Relaxed crystal structures

Mg3Hg12RuS16 (Fmm2), relaxed in r2SCAN+rVV10:
{"group": "Fmm2", "cell": {"a": 16.302, "b": 16.867, "c": 11.352}, "sites": [["Mg", "4a", 0, 0, 0], ["Mg", "8b", 0.25, 0.25, 0.0092], ["Hg", "8c", 0, 0.2371, 0.0189], ["Hg", "8d", 0.2464, 0, 0.0147], ["Hg", "16e", 0.1226, 0.1196, 0.277], ["Hg", "16e", 0.1251, 0.1277, 0.7521], ["Ru", "4a", 0, 0, 0.5386], ["S", "8c", 0, 0.1122, 0.1348], ["S", "8c", 0, 0.1258, 0.6137], ["S", "8d", 0.1072, 0, 0.4142], ["S", "8d", 0.1231, 0, 0.876], ["S", "16e", 0.1275, 0.2486, 0.8855], ["S", "16e", 0.2438, 0.1289, 0.1301]]}

Mg4Hg11CrS16 (I-42m), relaxed in r2SCAN+rVV10:
{"group": "I-42m", "cell": {"a": 11.745, "c": 11.304}, "sites": [["Mg", "8i", 0.2441, 0.2441, 0.001], ["Hg", "2a", 0, 0, 0], ["Hg", "4c", 0, 0.5, 0], ["Hg", "16j", 0.0021, 0.2465, 0.2619], ["Cr", "2b", 0, 0, 0.5], ["S", "8i", 0.1263, 0.1263, 0.3987], ["S", "8i", 0.1264, 0.1264, 0.8722], ["S", "16j", 0.1249, 0.367, 0.123]]}

Mg4Hg11CoS16 (I-42m), relaxed in r2SCAN+rVV10:
{"group": "I-42m", "cell": {"a": 11.581, "c": 11.56}, "sites": [["Mg", "8i", 0.247, 0.247, 0.4998], ["Hg", "2a", 0, 0, 0], ["Hg", "4c", 0, 0.5, 0], ["Hg", "16j", 0.0031, 0.2457, 0.2533], ["Co", "2b", 0, 0, 0.5], ["S", "8i", 0.1174, 0.1174, 0.3914], ["S", "8i", 0.1305, 0.1305, 0.8791], ["S", "16j", 0.1285, 0.3699, 0.1228]]}

Mg4Hg11VS16 (Fmm2), relaxed in r2SCAN+rVV10:
{"group": "Fmm2", "cell": {"a": 16.406, "b": 16.598, "c": 11.51}, "sites": [["Mg", "8c", 0, 0.2473, 0.0001], ["Mg", "8d", 0.2487, 0, 0.5], ["Hg", "4a", 0, 0, 0.0017], ["Hg", "8b", 0.25, 0.25, 0.0054], ["Hg", "16e", 0.124, 0.1213, 0.2575], ["Hg", "16e", 0.1243, 0.1259, 0.7496], ["V", "4a", 0, 0, 0.5174], ["S", "8c", 0, 0.1279, 0.1232], ["S", "8c", 0, 0.1276, 0.6128], ["S", "8d", 0.1174, 0, 0.3947], ["S", "8d", 0.1296, 0, 0.8771], ["S", "16e", 0.1216, 0.2495, 0.8788], ["S", "16e", 0.2479, 0.12, 0.123]]}

Mg4Hg11NiS16 (Fmm2), relaxed in r2SCAN+rVV10:
{"group": "Fmm2", "cell": {"a": 16.316, "b": 16.528, "c": 11.465}, "sites": [["Mg", "8c", 0, 0.2488, 0], ["Mg", "8d", 0.2473, 0, 0.4991], ["Hg", "4a", 0, 0, 0.9989], ["Hg", "8b", 0.25, 0.25, 0.4953], ["Hg", "16e", 0.1223, 0.1248, 0.2537], ["Hg", "16e", 0.123, 0.1196, 0.7397], ["Ni", "4a", 0, 0, 0.4829], ["S", "8c", 0, 0.1227, 0.3931], ["S", "8c", 0, 0.1286, 0.8772], ["S", "8d", 0.1138, 0, 0.6014], ["S", "8d", 0.1305, 0, 0.123], ["S", "16e", 0.1214, 0.2487, 0.1227], ["S", "16e", 0.247, 0.1201, 0.876]]}

CuMg3Hg12S16 (I-43m), relaxed in r2SCAN+rVV10:
{"group": "I-43m", "cell": {"a": 11.591}, "sites": [["Cu", "2a", 0, 0, 0], ["Mg", "6b", 0, 0.5, 0.5], ["Hg", "24g", 0.2466, 0.2466, 0.0031], ["S", "8c", 0.1132, 0.1132, 0.1132], ["S", "24g", 0.1221, 0.1221, 0.6214]]}
